Relaxed structures from a DFT study of the gas-phase reaction HfI4 + SiH(OSiH3)3 → Hf(Si(OSiH3)3)I3 + HI; second reactant: a molecular model of a hydride, surface modeled: silica

They can include metastable forms and fragments. Learned potentials proposed many of the starting structures.

A free molecule (9 H, 1 Hf, 3 I, 3 O and 4 Si atoms, singlet), relaxed in ωB97X-D3(BJ):
20
pbc="F F F"
Hf 0.964 -1.921 -0.122
I 0.879 -3.957 1.599
I 3.467 -1.043 -0.116
I 0.282 -2.839 -2.572
Si -0.442 0.809 -2.118
H -0.671 2.225 -1.746
H 0.607 0.694 -3.15
H -1.71 0.18 -2.551
O 0.092 0.037 -0.731
Si -0.11 0.149 0.999
O -1.749 0.061 1.212
Si -2.365 -1.434 0.893
H -3.595 -1.313 0.083
H -1.367 -2.181 0.037
H -2.574 -2.232 2.118
O 0.362 1.626 1.461
Si 1.697 2.572 1.229
H 2.069 2.55 -0.209
H 2.825 2.067 2.046
H 1.341 3.95 1.639

The reactants' complex (10 H, 1 Hf, 4 I, 3 O and 4 Si atoms, singlet), relaxed in ωB97X-D3(BJ):
22
pbc="F F F"
Hf 1.689 2.154 0.668
I -0.579 2.839 1.968
I 2.801 4.565 0.875
I 3.375 0.802 2.217
I 2.242 1.873 -1.963
Si 0.897 -1.324 0.982
H -0.152 -2.225 0.448
H 2.225 -1.747 0.508
H 0.802 -1.239 2.449
O 0.523 0.195 0.313
Si -0.829 0.378 -0.699
H -0.884 1.786 -1.088
O -0.639 -0.586 -1.969
Si 0.443 -1.387 -2.92
H 0.785 -0.567 -4.103
H -0.198 -2.653 -3.347
H 1.66 -1.688 -2.128
O -2.134 -0.069 0.122
Si -2.848 -0.228 1.597
H -3.766 -1.389 1.518
H -3.607 0.997 1.931
H -1.804 -0.487 2.619
